Relaxed structures from a DFT study of these cases:
- the reaction MoO2Cl2 → MoO2Cl* + Cl* at a full inhibitor layer of butylphosphonic acid (bound by BuPO3H2 + OH* → PC4H10O3* + H2O; 3.3 per nm²), less one molecule per cell, on amorphous HfO2 with 6.7 OH per nm²
- MoO2Cl2 adsorbed on a full inhibitor layer of butylphosphonic acid (bound by BuPO3H2 + OH* → PC4H10O3* + H2O; 3.3 per nm²), less one molecule per cell, on amorphous HfO2 with 6.7 OH per nm²
- the reaction O-H* + MoO2Cl2 → O-MoO2Cl* + HCl at a full inhibitor layer of butylphosphonic acid (bound by BuPO3H2 + OH* → PC4H10O3* + H2O; 3.3 per nm²) on amorphous HfO2 with 6.7 OH per nm²
- the reaction [C4H9O3P]H* + MoO2Cl2 → [C4H9O3P]MoOCl2(OH)* at a full inhibitor layer of butylphosphonic acid (bound by BuPO3H2 + OH* → PC4H10O3* + H2O; 3.3 per nm²), less one molecule per cell, on amorphous HfO2 with 6.7 OH per nm²
- the reaction O-H* + MoO2Cl2 → O-MoO2Cl* + HCl at a full inhibitor layer of butylphosphonic acid (bound by BuPO3H2 + OH* → PC4H10O3* + H2O; 3.3 per nm²), less one molecule per cell, on amorphous HfO2 with 6.7 OH per nm²
- the reaction [C4H9O3P]H* + MoO2Cl2 → [C4H9O3P]MoO2Cl* + HCl at a full inhibitor layer of butylphosphonic acid (bound by BuPO3H2 + OH* → PC4H10O3* + H2O; 3.3 per nm²) on amorphous HfO2 with 6.7 OH per nm²
- the reaction MoO2Cl2 → MoO2Cl* + Cl* at a full inhibitor layer of butylphosphonic acid (bound by BuPO3H2 + OH* → PC4H10O3* + H2O; 3.3 per nm²) on amorphous HfO2 with 6.7 OH per nm²
- MoO2Cl2 adsorbed on a full inhibitor layer of butylphosphonic acid (bound by BuPO3H2 + OH* → PC4H10O3* + H2O; 3.3 per nm²) on amorphous HfO2 with 6.7 OH per nm²

They can include metastable forms and reference structures, such as a clean host or a free molecule. Learned potentials proposed many of the starting structures, and made any amorphous part.

A slab (C16ClH49Hf28MoO73P4), relaxed in r2SCAN+rVV10 with the first 49 atoms held:
172
Lattice="11.0452 0 0 -0.3012 10.8186 0 0 0 32.5" pbc="T T F"
H 3.936 6.808 6
O 4.147 7.473 6.655
H 0.503 1.544 7.021
H 2.618 3.776 7.005
O 1.034 0.885 7.479
O 1.971 3.436 7.627
H 6.892 8.544 7.691
O 1.544 9.102 7.869
O 9.528 8.735 8.066
Hf 3.057 7.979 8.209
H 4.377 10.627 8.22
O 2.018 6.307 8.3
O 4.565 9.685 8.312
O 6.901 8.257 8.61
Hf -0.088 9.996 8.559
O 10.165 4.413 8.75
Hf 2.333 1.742 8.914
O 4.261 1.958 8.916
Hf 1.026 4.792 8.981
H 6.879 6.044 8.958
O 9.872 0.572 9.287
O 6.962 5.309 9.578
O 7.571 2.533 9.751
Hf 8.725 8.243 9.782
O 1.72 0.124 9.932
Hf 5.617 9.168 10.042
O 1.548 3.061 10.13
Hf 8.717 4.309 10.109
O 3.958 7.954 10.117
Hf 5.618 2.347 10.356
O 9.403 6.454 10.389
O 10.53 9.066 10.431
O 5.564 0.263 10.567
Hf 8.797 1.012 10.78
O 7.66 9.826 10.836
O 0.983 5.385 10.872
O 5.046 4.194 10.951
O 6.887 7.56 10.973
O 9.74 2.813 11.216
Hf 6.206 5.764 11.69
O 1.466 8.172 11.661
Hf 0.733 10.249 11.7
Hf -0.152 6.857 11.828
Hf 0.517 3.438 11.92
O 7.726 4.499 11.956
O 4.279 2.079 12.061
O 6.846 1.814 12.203
Hf 3.387 7.977 12.179
O 5.192 9.052 12.168
O 9.935 0.151 12.267
O 0.967 1.45 12.293
O 4.212 6.098 12.364
O 2.818 10.145 12.566
Hf 5.162 0.302 12.66
O 10.355 5.028 12.662
Hf 7.39 8.696 12.745
Hf 4.02 4.013 12.762
O 9.403 8.083 12.762
O 2.134 3.745 13.155
O 6.769 6.862 13.416
O 6.692 10.457 13.519
Hf 7.452 3.095 13.652
O 0.437 9.869 13.682
O 0.377 6.869 13.933
Hf 10.813 1.047 13.95
O 5.628 4.073 13.967
O 8.868 1.744 14.22
O -0.016 3.112 14.196
O 3.112 8.037 14.231
O 4.427 0.237 14.553
O 8.228 4.825 14.557
Hf 10.234 5.06 14.704
Hf 10.174 8.554 14.711
Hf 2.254 10.083 14.715
O 7.958 8.734 14.822
O 1.66 1.109 14.945
O 3.275 5.09 14.965
H 4.759 6.994 14.976
Hf 7.949 0.146 15.159
O 6.596 1.829 15.202
Hf 1.875 3.288 15.217
Hf 7.419 6.639 15.354
Hf 1.935 6.814 15.37
O 9.672 10.508 15.393
O 5.32 6.567 15.641
O 3.795 2.714 15.678
O 9.507 6.81 15.694
O 0.924 5.07 15.773
O 0.964 8.621 15.771
Hf 4.926 4.489 16.029
Hf 4.986 1.146 16.287
O 9.668 3.996 16.702
O 6.856 5.083 16.705
O 3.204 10.251 16.679
O 6.312 10.56 16.706
H 10.123 0.809 16.831
O 0.807 2.675 16.926
H 7.543 4.422 16.883
H 6.274 9.656 17.058
O 9.605 1.537 17.238
O 2.573 7.02 17.295
H 9.719 7.091 17.337
O 7.266 7.796 17.269
P 10.43 2.91 17.427
O 5.568 2.905 17.469
H 0.819 10.465 17.739
O 3.881 4.928 17.773
P 3.091 10.469 18.242
O 4.322 0.907 18.315
O 9.578 7.447 18.259
P 3.328 6.232 18.365
H 1.604 1.158 18.505
C 1.678 0.071 18.583
P 8.041 7.614 18.554
O 4.533 7.074 18.866
H 4.242 8.063 18.953
O 3.582 9.349 19.089
H 8.043 9.92 19.142
C 10.555 3.129 19.206
Mo 5.136 2.952 19.294
H 9.638 5.053 19.29
H 1.2 5.871 19.262
H 6.787 5.89 19.272
H 0.538 3.465 19.383
O 7.645 6.352 19.376
H 10.473 2.13 19.644
H 8.54 3.751 19.681
C 2.199 5.856 19.71
C 7.958 8.979 19.696
C 9.566 4.106 19.823
O 5.817 4.426 19.804
O 3.539 2.977 19.862
H 0.87 9.287 19.928
C 0.799 10.379 19.9
H -0.274 10.612 19.907
H 2.406 4.832 20.031
H 5.939 9.574 20.194
H 8.883 8.876 20.274
Cl 6.396 1.51 20.527
H 2.412 7.85 20.543
C 6.738 8.976 20.634
H 6.346 7.961 20.738
C 2.296 6.823 20.899
C 1.744 0.156 21.144
H 1.679 1.249 21.099
H 2.512 10.735 21.149
C 9.821 4.345 21.309
H 4.363 6.351 21.268
H 10.835 4.745 21.435
H 1.349 6.79 21.449
H 9.134 5.125 21.648
C 3.444 6.485 21.845
H 10.377 2.326 21.917
H 7.65 10.44 21.936
C 7.102 9.495 22.026
H 8.651 2.68 22.051
C 9.651 3.102 22.174
H 3.243 5.521 22.326
H 8.861 8.238 22.335
H 3.871 8.527 22.413
C 0.789 10.456 22.417
H -0.276 10.703 22.44
H 0.877 9.368 22.481
H 6.18 9.728 22.566
C 7.921 8.494 22.832
C 3.65 7.57 22.893
H 7.364 7.565 22.975
H 9.789 3.335 23.231
H 1.55 0.061 23.311
H 2.753 7.708 23.504
H 4.476 7.33 23.565
H 8.176 8.891 23.816

A slab (C16H50Hf28O71P4), relaxed in r2SCAN+rVV10 with the first 49 atoms held:
169
Lattice="11.0452 0 0 -0.3012 10.8186 0 0 0 32.5" pbc="T T F"
H 3.936 6.808 6
O 4.147 7.473 6.655
H 0.503 1.544 7.021
H 2.618 3.776 7.005
O 1.034 0.885 7.479
O 1.971 3.436 7.627
H 6.892 8.544 7.691
O 1.544 9.102 7.869
O 9.528 8.735 8.066
Hf 3.057 7.979 8.209
H 4.377 10.627 8.22
O 2.018 6.307 8.3
O 4.565 9.685 8.312
O 6.901 8.257 8.61
Hf -0.088 9.996 8.559
O 10.165 4.413 8.75
Hf 2.333 1.742 8.914
O 4.261 1.958 8.916
Hf 1.026 4.792 8.981
H 6.879 6.044 8.958
O 9.872 0.572 9.287
O 6.962 5.309 9.578
O 7.571 2.533 9.751
Hf 8.725 8.243 9.782
O 1.72 0.124 9.932
Hf 5.617 9.168 10.042
O 1.548 3.061 10.13
Hf 8.717 4.309 10.109
O 3.958 7.954 10.117
Hf 5.618 2.347 10.356
O 9.403 6.454 10.389
O 10.53 9.066 10.431
O 5.564 0.263 10.567
Hf 8.797 1.012 10.78
O 7.66 9.826 10.836
O 0.983 5.385 10.872
O 5.046 4.194 10.951
O 6.887 7.56 10.973
O 9.74 2.813 11.216
Hf 6.206 5.764 11.69
O 1.466 8.172 11.661
Hf 0.733 10.249 11.7
Hf -0.152 6.857 11.828
Hf 0.517 3.438 11.92
O 7.726 4.499 11.956
O 4.279 2.079 12.061
O 6.846 1.814 12.203
Hf 3.387 7.977 12.179
O 5.192 9.052 12.168
O 9.942 0.16 12.267
O 0.977 1.453 12.309
O 4.204 6.092 12.378
O 10.341 5.025 12.635
O 2.826 10.143 12.574
Hf 5.151 0.299 12.67
Hf 7.39 8.701 12.726
Hf 4.017 4.003 12.756
O 9.407 8.082 12.763
O 2.135 3.768 13.193
O 6.745 6.875 13.393
O 6.691 10.458 13.494
Hf 7.441 3.084 13.653
O 0.455 9.874 13.691
O 0.387 6.857 13.927
Hf 10.814 1.05 13.979
O 5.608 4.061 13.977
O 8.87 1.759 14.244
O -0.013 3.123 14.197
O 3.095 8.027 14.242
O 8.196 4.863 14.515
O 4.422 0.254 14.567
Hf 10.216 5.079 14.667
Hf 10.174 8.569 14.711
Hf 2.262 10.086 14.729
O 7.936 8.724 14.796
O 1.648 1.124 14.994
H 4.768 6.934 14.956
Hf 7.939 0.136 15.134
O 3.256 5.078 15.083
O 6.583 1.813 15.167
Hf 1.849 3.297 15.258
Hf 7.425 6.67 15.309
O 9.638 10.499 15.344
Hf 1.922 6.805 15.401
O 5.344 6.528 15.621
O 9.512 6.825 15.689
O 3.768 2.717 15.762
O 0.875 5.073 15.79
O 0.959 8.609 15.792
Hf 4.954 4.455 16.059
Hf 4.977 1.152 16.341
O 9.56 3.997 16.529
H 7.638 4.426 16.726
O 6.943 5.107 16.746
O 3.207 10.221 16.689
O 6.346 10.586 16.743
O 0.707 2.738 17.034
H 6.315 9.671 17.069
O 7.312 7.823 17.198
O 5.777 2.851 17.378
O 2.535 6.902 17.363
H 9.735 7.107 17.402
P 10.373 3.165 17.496
H 0.747 10.295 17.734
O 9.549 1.804 17.766
H 8.609 1.995 17.906
O 4.165 5.028 17.876
H 5.331 2.906 18.233
P 3.03 10.516 18.236
O 4.152 1.006 18.316
H 7.077 5.594 18.313
O 9.528 7.38 18.339
P 3.556 6.351 18.355
H 1.383 1.021 18.486
P 7.964 7.48 18.515
O 4.694 7.366 18.585
C 1.28 10.769 18.565
H 4.26 8.327 18.789
H -0.121 4.984 18.87
C 10.438 4.021 19.066
O 7.439 6.121 19.092
O 3.571 9.431 19.122
H 9.402 4.266 19.329
H 8.014 9.67 19.291
H 1.93 5.306 19.667
C 7.665 8.732 19.735
H 6.574 8.798 19.821
C 2.721 6.022 19.904
H 0.929 9.106 19.885
C 0.79 10.192 19.894
H 1.135 3.12 19.969
H 10.753 10.363 19.952
C 0.074 3.265 20.204
H 2.234 6.953 20.214
H 10.687 2.261 20.289
H 4.275 4.687 20.59
H 7.665 0.407 20.922
H 5.093 7.058 20.932
C 3.637 5.475 21.006
H 9.4 8.554 20.996
H 1.615 1.046 21.139
C 8.313 8.487 21.099
H 2.544 10.619 21.055
C 1.465 10.781 21.126
H 9.348 0.325 21.446
H 8.085 7.471 21.435
C -0.073 3.991 21.537
H 0.366 4.992 21.453
H 9.906 4.146 21.739
C 4.502 6.533 21.686
C 8.317 0.129 21.752
H 3.013 4.99 21.766
H 3.85 7.282 22.148
C 7.827 9.487 22.15
H 6.136 5.236 22.264
H 1.115 9.09 22.435
H 6.766 9.302 22.351
C 0.946 10.17 22.421
H 1.634 3.085 22.527
H -0.129 10.334 22.539
H 8.084 0.794 22.585
C 0.565 3.238 22.696
C 5.43 5.927 22.73
H 0.11 2.252 22.821
H 8.36 9.288 23.084
H 6.007 6.696 23.246
H 1.444 10.595 23.294
H 4.87 5.37 23.486
H 0.451 3.782 23.635

A slab (C16Cl2H50Hf28MoO73P4), relaxed in r2SCAN+rVV10 with the first 49 atoms held:
174
Lattice="11.0452 0 0 -0.3012 10.8186 0 0 0 32.5" pbc="T T F"
H 3.936 6.808 6
O 4.147 7.473 6.655
H 0.503 1.544 7.021
H 2.618 3.776 7.005
O 1.034 0.885 7.479
O 1.971 3.436 7.627
H 6.892 8.544 7.691
O 1.544 9.102 7.869
O 9.528 8.735 8.066
Hf 3.057 7.979 8.209
H 4.377 10.627 8.22
O 2.018 6.307 8.3
O 4.565 9.685 8.312
O 6.901 8.257 8.61
Hf -0.088 9.996 8.559
O 10.165 4.413 8.75
Hf 2.333 1.742 8.914
O 4.261 1.958 8.916
Hf 1.026 4.792 8.981
H 6.879 6.044 8.958
O 9.872 0.572 9.287
O 6.962 5.309 9.578
O 7.571 2.533 9.751
Hf 8.725 8.243 9.782
O 1.72 0.124 9.932
Hf 5.617 9.168 10.042
O 1.548 3.061 10.13
Hf 8.717 4.309 10.109
O 3.958 7.954 10.117
Hf 5.618 2.347 10.356
O 9.403 6.454 10.389
O 10.53 9.066 10.431
O 5.564 0.263 10.567
Hf 8.797 1.012 10.78
O 7.66 9.826 10.836
O 0.983 5.385 10.872
O 5.046 4.194 10.951
O 6.887 7.56 10.973
O 9.74 2.813 11.216
Hf 6.206 5.764 11.69
O 1.466 8.172 11.661
Hf 0.733 10.249 11.7
Hf -0.152 6.857 11.828
Hf 0.517 3.438 11.92
O 7.726 4.499 11.956
O 4.279 2.079 12.061
O 6.846 1.814 12.203
Hf 3.387 7.977 12.179
O 5.192 9.052 12.168
O 9.922 0.172 12.271
O 0.962 1.455 12.321
O 4.216 6.095 12.39
O 2.805 10.123 12.548
Hf 5.187 0.298 12.659
Hf 4.022 3.999 12.749
O 10.351 5.026 12.654
Hf 7.383 8.719 12.742
O 9.404 8.088 12.751
O 2.138 3.783 13.179
O 6.786 6.858 13.397
O 6.673 10.46 13.547
Hf 7.441 3.062 13.67
O 0.428 9.872 13.679
O 0.396 6.878 13.919
Hf 10.771 1.05 13.987
O 5.611 4.042 13.985
O -0.027 3.115 14.228
O 3.108 8.048 14.246
O 8.82 1.716 14.311
O 4.293 0.333 14.49
O 8.229 4.787 14.571
Hf 10.242 5.062 14.692
Hf 10.159 8.544 14.696
Hf 2.201 10.085 14.688
O 7.954 8.703 14.8
H 4.816 6.901 14.896
O 1.609 1.131 15.01
O 3.296 5.085 15.083
O 6.511 1.81 15.213
Hf 7.94 0.072 15.277
Hf 1.87 3.289 15.261
Hf 7.45 6.636 15.316
O 9.652 10.467 15.33
Hf 1.936 6.836 15.401
O 5.37 6.508 15.587
O 0.928 5.104 15.73
O 9.521 6.805 15.683
O 3.789 2.741 15.844
O 0.958 8.611 15.787
Hf 4.944 4.469 16.056
Hf 4.928 1.069 16.221
O 5.888 10.22 16.342
O 9.756 4.065 16.747
H 7.742 4.425 16.714
H 5.896 9.341 16.748
O 3.077 10.274 16.686
O 6.96 5.006 16.751
O 0.974 2.934 17.095
O 7.314 7.801 17.149
O 2.521 6.876 17.388
H 9.718 7.158 17.498
O 5.712 2.668 17.633
H 6.683 2.679 17.634
Cl 8.233 0.739 17.747
P 10.791 3.589 17.764
H 1.081 0.864 17.859
O 4.333 5.192 17.881
H 0.627 9.927 17.856
P 2.8 10.537 18.205
O 3.943 1.098 18.266
H 9.582 1.867 18.338
P 3.684 6.515 18.313
O 4.746 7.656 18.267
H 7.091 5.586 18.354
O 9.472 7.488 18.395
C 1.05 10.776 18.409
H 0.437 5.777 18.469
P 7.895 7.543 18.518
H 4.283 8.502 18.629
O 10.192 2.532 18.75
C 0.3 4.811 18.958
O 7.376 6.187 19.096
O 3.378 9.541 19.145
H 1.294 4.457 19.246
H 8.086 9.669 19.445
Mo 5.044 2.198 19.617
H 6.461 9.02 19.584
C 7.521 8.78 19.725
H 10.804 0.145 19.809
C 0.542 10.818 19.85
H 9.417 5.133 19.887
C 3.186 6.368 20.018
H 1.485 2.032 20.072
H 2.677 5.412 20.136
Cl 6.97 3.314 20.194
C 10.44 4.902 20.192
H 2.47 7.166 20.231
O 3.833 3.156 20.281
H 0.718 9.85 20.332
O 5.239 0.866 20.627
H 5.185 5.77 20.598
C 1.479 1.115 20.668
H 10.399 3.918 20.665
H -0.179 6.928 20.792
H 2.526 0.861 20.865
H 8.013 0.406 21.029
C 4.387 6.423 20.967
H 4.796 7.439 20.975
C -0.148 5.922 21.226
C 7.781 8.376 21.179
H 8.857 8.253 21.338
H 7.315 7.407 21.376
H 0.894 5.732 21.499
H 10.785 1.697 21.813
C 0.768 1.374 21.987
H 6.148 9.512 21.994
C 7.886 10.784 22.014
C 7.229 9.418 22.15
H 8.977 5.961 22.239
H 8.965 10.71 22.163
H 3.607 4.989 22.356
C 4.017 6.004 22.384
C 10.036 5.849 22.482
H 0.736 0.472 22.604
H 1.275 2.152 22.561
H 7.793 0.668 22.75
H 3.22 6.654 22.763
H 6.02 5.406 22.947
H 10.156 4.88 22.972
H 10.301 6.625 23.203
H 7.368 9.044 23.169
C 5.219 6.051 23.317
H 5.617 7.067 23.392
H 4.961 5.72 24.324

A slab (C16Cl2H50Hf28MoO73P4), relaxed in r2SCAN+rVV10 with the first 49 atoms held:
174
Lattice="11.0452 0 0 -0.3012 10.8186 0 0 0 32.5" pbc="T T F"
H 3.936 6.808 6
O 4.147 7.473 6.655
H 0.503 1.544 7.021
H 2.618 3.776 7.005
O 1.034 0.885 7.479
O 1.971 3.436 7.627
H 6.892 8.544 7.691
O 1.544 9.102 7.869
O 9.528 8.735 8.066
Hf 3.057 7.979 8.209
H 4.377 10.627 8.22
O 2.018 6.307 8.3
O 4.565 9.685 8.312
O 6.901 8.257 8.61
Hf -0.088 9.996 8.559
O 10.165 4.413 8.75
Hf 2.333 1.742 8.914
O 4.261 1.958 8.916
Hf 1.026 4.792 8.981
H 6.879 6.044 8.958
O 9.872 0.572 9.287
O 6.962 5.309 9.578
O 7.571 2.533 9.751
Hf 8.725 8.243 9.782
O 1.72 0.124 9.932
Hf 5.617 9.168 10.042
O 1.548 3.061 10.13
Hf 8.717 4.309 10.109
O 3.958 7.954 10.117
Hf 5.618 2.347 10.356
O 9.403 6.454 10.389
O 10.53 9.066 10.431
O 5.564 0.263 10.567
Hf 8.797 1.012 10.78
O 7.66 9.826 10.836
O 0.983 5.385 10.872
O 5.046 4.194 10.951
O 6.887 7.56 10.973
O 9.74 2.813 11.216
Hf 6.206 5.764 11.69
O 1.466 8.172 11.661
Hf 0.733 10.249 11.7
Hf -0.152 6.857 11.828
Hf 0.517 3.438 11.92
O 7.726 4.499 11.956
O 4.279 2.079 12.061
O 6.846 1.814 12.203
Hf 3.387 7.977 12.179
O 5.192 9.052 12.168
O 9.92 0.17 12.271
O 0.961 1.453 12.318
O 4.215 6.093 12.39
O 2.806 10.124 12.549
O 10.349 5.026 12.65
Hf 5.187 0.298 12.661
Hf 4.02 4 12.75
Hf 7.382 8.721 12.744
O 9.403 8.086 12.752
O 2.138 3.774 13.182
O 6.779 6.861 13.398
O 6.672 10.46 13.554
Hf 7.439 3.062 13.672
O 0.429 9.869 13.677
O 0.4 6.872 13.917
Hf 10.769 1.05 13.985
O 5.606 4.034 13.99
O -0.031 3.114 14.219
O 3.111 8.046 14.245
O 8.819 1.717 14.311
O 4.298 0.327 14.495
O 8.225 4.792 14.562
Hf 10.239 5.062 14.687
Hf 10.158 8.545 14.695
Hf 2.202 10.082 14.688
O 7.952 8.702 14.803
H 4.811 6.906 14.908
O 1.613 1.129 14.999
O 3.297 5.081 15.078
O 6.512 1.81 15.221
Hf 7.942 0.076 15.283
Hf 1.864 3.277 15.261
Hf 7.446 6.637 15.316
O 9.652 10.465 15.324
Hf 1.938 6.831 15.395
O 5.366 6.507 15.594
O 0.928 5.095 15.731
O 9.521 6.806 15.678
O 0.958 8.605 15.784
O 3.781 2.738 15.866
Hf 4.939 4.467 16.059
Hf 4.929 1.067 16.23
O 5.905 10.233 16.374
O 9.726 4.079 16.728
H 7.741 4.418 16.706
O 6.956 4.998 16.743
O 3.071 10.276 16.687
H 5.93 9.355 16.783
O 0.906 2.887 17.064
O 7.306 7.798 17.154
O 2.545 6.891 17.375
H 9.744 7.203 17.458
O 5.725 2.649 17.646
H 6.696 2.654 17.642
P 10.773 3.621 17.744
Cl 8.294 0.751 17.754
H 0.603 9.981 17.834
H 1.095 0.909 17.948
O 4.318 5.174 17.891
H 0.575 5.777 18.193
P 2.8 10.528 18.208
O 3.952 1.084 18.276
H 7.148 5.575 18.323
P 3.68 6.502 18.324
O 4.76 7.626 18.308
O 9.504 7.561 18.347
H 9.561 1.955 18.43
C 1.053 10.783 18.435
P 7.931 7.542 18.506
H 4.296 8.482 18.646
O 10.154 2.656 18.81
C 0.395 4.896 18.807
H 1.382 4.504 19.073
O 7.474 6.156 19.065
O 3.377 9.52 19.137
H 8.049 9.661 19.47
Mo 5.057 2.181 19.628
H 6.468 8.918 19.666
C 7.545 8.735 19.753
H 10.836 0.11 19.878
H 9.572 5.213 19.869
C 0.567 10.733 19.884
C 3.153 6.359 20.027
C 10.645 5.244 20.074
Cl 6.974 3.315 20.207
H 2.621 5.417 20.152
H 2.456 7.177 20.232
H 1.522 1.912 20.315
O 3.835 3.124 20.297
H 10.868 6.284 20.334
H 0.706 9.721 20.282
O 5.266 0.844 20.628
H 5.138 5.722 20.62
C 1.57 0.923 20.783
H 2.631 0.659 20.855
H 10.727 3.319 21.023
C 4.351 6.393 20.983
H 4.781 7.4 20.992
H 7.975 0.339 21.102
C 7.893 8.308 21.183
C -0.094 4.356 21.274
H 8.981 8.233 21.29
H 7.484 7.313 21.379
H 0.98 4.398 21.498
H 6.247 9.348 22.095
C 7.919 10.704 22.065
C 0.985 0.991 22.185
H 10.994 1.335 22.162
C 7.337 9.304 22.201
H 9.007 10.679 22.159
H 9.077 4.692 22.305
H 3.547 4.972 22.375
C 3.963 5.985 22.399
C 10.15 4.773 22.5
H 1 0.01 22.666
H 7.831 0.551 22.838
H 1.55 1.681 22.814
H 10.359 5.81 22.777
H 3.164 6.642 22.762
H 5.947 5.365 23.006
H 7.538 8.919 23.206
C 5.153 6.035 23.347
H 10.381 4.144 23.362
H 5.569 7.044 23.4
H 4.875 5.735 24.359

A slab (C16H50Hf28O71P4), relaxed in r2SCAN+rVV10 with the first 49 atoms held:
169
Lattice="11.0452 0 0 -0.3012 10.8186 0 0 0 32.5" pbc="T T F"
H 3.936 6.808 6
O 4.147 7.473 6.655
H 0.503 1.544 7.021
H 2.618 3.776 7.005
O 1.034 0.885 7.479
O 1.971 3.436 7.627
H 6.892 8.544 7.691
O 1.544 9.102 7.869
O 9.528 8.735 8.066
Hf 3.057 7.979 8.209
H 4.377 10.627 8.22
O 2.018 6.307 8.3
O 4.565 9.685 8.312
O 6.901 8.257 8.61
Hf -0.088 9.996 8.559
O 10.165 4.413 8.75
Hf 2.333 1.742 8.914
O 4.261 1.958 8.916
Hf 1.026 4.792 8.981
H 6.879 6.044 8.958
O 9.872 0.572 9.287
O 6.962 5.309 9.578
O 7.571 2.533 9.751
Hf 8.725 8.243 9.782
O 1.72 0.124 9.932
Hf 5.617 9.168 10.042
O 1.548 3.061 10.13
Hf 8.717 4.309 10.109
O 3.958 7.954 10.117
Hf 5.618 2.347 10.356
O 9.403 6.454 10.389
O 10.53 9.066 10.431
O 5.564 0.263 10.567
Hf 8.797 1.012 10.78
O 7.66 9.826 10.836
O 0.983 5.385 10.872
O 5.046 4.194 10.951
O 6.887 7.56 10.973
O 9.74 2.813 11.216
Hf 6.206 5.764 11.69
O 1.466 8.172 11.661
Hf 0.733 10.249 11.7
Hf -0.152 6.857 11.828
Hf 0.517 3.438 11.92
O 7.726 4.499 11.956
O 4.279 2.079 12.061
O 6.846 1.814 12.203
Hf 3.387 7.977 12.179
O 5.192 9.052 12.168
O 9.942 0.152 12.265
O 0.98 1.45 12.309
O 4.203 6.095 12.37
O 10.356 5.022 12.649
O 2.817 10.146 12.575
Hf 5.154 0.305 12.672
Hf 7.392 8.703 12.731
Hf 4.016 4.008 12.763
O 9.406 8.078 12.758
O 2.132 3.757 13.184
O 6.747 6.878 13.399
O 6.684 10.456 13.507
Hf 7.441 3.092 13.653
O 0.441 9.873 13.689
O 0.373 6.874 13.935
Hf 10.818 1.051 13.956
O 5.615 4.071 13.973
O 8.872 1.745 14.223
O -0.007 3.111 14.21
O 3.09 8.038 14.236
O 8.207 4.856 14.509
O 4.401 0.265 14.566
Hf 10.213 5.062 14.685
Hf 10.174 8.546 14.715
Hf 2.254 10.082 14.715
O 7.967 8.746 14.793
O 1.628 1.11 15.025
O 3.253 5.092 15.04
H 4.747 6.984 14.962
Hf 7.939 0.145 15.144
O 6.58 1.804 15.149
Hf 1.862 3.313 15.261
Hf 7.41 6.655 15.318
Hf 1.929 6.809 15.401
O 9.67 10.512 15.399
O 5.318 6.576 15.631
O 3.773 2.722 15.729
O 9.496 6.808 15.702
O 0.887 5.088 15.783
O 0.956 8.62 15.793
Hf 4.947 4.492 16.068
Hf 4.996 1.172 16.32
O 9.602 3.932 16.537
H 10.146 0.817 16.714
O 6.884 5.137 16.696
O 3.239 10.147 16.692
O 6.31 10.56 16.706
H 7.543 4.449 16.867
H 6.3 9.634 17.004
O 0.791 2.808 17.082
O 7.29 7.879 17.19
O 9.674 1.491 17.262
O 5.752 2.873 17.344
O 2.571 6.968 17.34
P 10.349 2.941 17.401
H 9.455 6.597 17.399
O 4.057 4.983 17.849
H 1.33 0.87 17.888
H 0.8 9.938 17.931
H 5.382 2.964 18.23
P 3.018 10.516 18.19
O 4.171 0.965 18.318
P 3.436 6.275 18.398
O 9.157 6.609 18.353
C 1.277 10.782 18.446
P 7.889 7.522 18.531
H 9.224 9.443 18.759
H 8.025 2.517 18.851
O 4.512 7.239 18.904
H 3.969 8.544 19
C 10.033 3.298 19.124
H 8.103 4.254 19.066
H 5.925 6.899 19.235
O 3.46 9.442 19.195
H 7.567 9.718 19.27
C 8.525 3.308 19.418
H 10.482 4.264 19.371
H 1.599 5.151 19.379
C 8.409 9.022 19.362
O 6.921 6.76 19.471
H 10.542 2.529 19.714
C 2.388 5.803 19.77
C 1.118 0.053 19.898
H 0.032 0.203 19.894
H 1.907 6.717 20.138
H 1.696 2.114 20.191
H 10.682 7.963 20.227
H 0.993 9.913 20.394
H 3.6 4.178 20.497
H 6.147 2.482 20.599
C 1.767 1.158 20.725
H 9.065 6.07 20.747
H 2.838 0.955 20.833
H 6.336 4.228 20.816
C 8.828 8.901 20.833
C 8.197 3.13 20.895
C 3.181 5.115 20.88
C 6.7 3.252 21.148
C 10.035 7.989 21.11
H 8.557 2.15 21.23
H 4.033 5.745 21.158
H 9.05 9.914 21.178
H 7.969 8.558 21.418
H 8.737 3.876 21.487
C 9.659 6.567 21.513
H 10.551 5.961 21.686
H 1.5 4.187 21.849
H 10.631 8.433 21.913
H 0.058 1.538 22.005
C 1.111 1.256 22.096
C 2.347 4.828 22.121
H 6.456 3.143 22.206
H 9.072 6.57 22.435
H 1.916 5.766 22.49
H 1.149 0.291 22.61
H 1.599 1.99 22.735
H 3.618 3.238 22.865
C 3.172 4.172 23.218
H 3.99 4.826 23.53
H 2.57 3.946 24.1
